Relaxed crystal structures

Mg4Hg3Ga (P4/mmm), relaxed in r2SCAN:
{"group": "P4/mmm", "cell": {"a": 3.438, "c": 13.619}, "sites": [["Mg", "2g", 0, 0, 0.1272], ["Mg", "2g", 0, 0, 0.3795], ["Hg", "1c", 0.5, 0.5, 0], ["Hg", "2h", 0.5, 0.5, 0.2547], ["Ga", "1d", 0.5, 0.5, 0.5]]}

Mg2Ga (P-62c), relaxed in r2SCAN:
{"group": "P-62c", "cell": {"a": 7.718, "c": 6.869}, "sites": [["Mg", "6g", 0.2777, 0, 0], ["Mg", "6h", 0.0219, 0.6269, 0.25], ["Ga", "2b", 0, 0, 0.25], ["Ga", "4f", "1/3", "2/3", 0.5347]]}

MgGa (I41/a), relaxed in r2SCAN:
{"group": "I4_1/a", "origin": 2, "cell": {"a": 10.531, "c": 5.474}, "sites": [["Mg", "16f", 0.072, 0.1188, 0.3917], ["Ga", "16f", 0.1085, 0.0514, 0.881]]}

Sm3Mg7Ga4 (C2/m), relaxed in r2SCAN:
{"group": "C2/m", "cell": {"a": 16.821, "b": 4.45, "c": 10.408, "beta": 126.06}, "sites": [["Sm", "2a", 0, 0, 0], ["Sm", "4i", 0.3019, 0, 0.2888], ["Mg", "2c", 0, 0, 0.5], ["Mg", "4i", 0.1655, 0, 0.4293], ["Mg", "4i", 0.3243, 0, 0.9852], ["Mg", "4i", 0.4899, 0, 0.6997], ["Ga", "4i", 0.12, 0, 0.8345], ["Ga", "4i", 0.3472, 0, 0.7481]]}
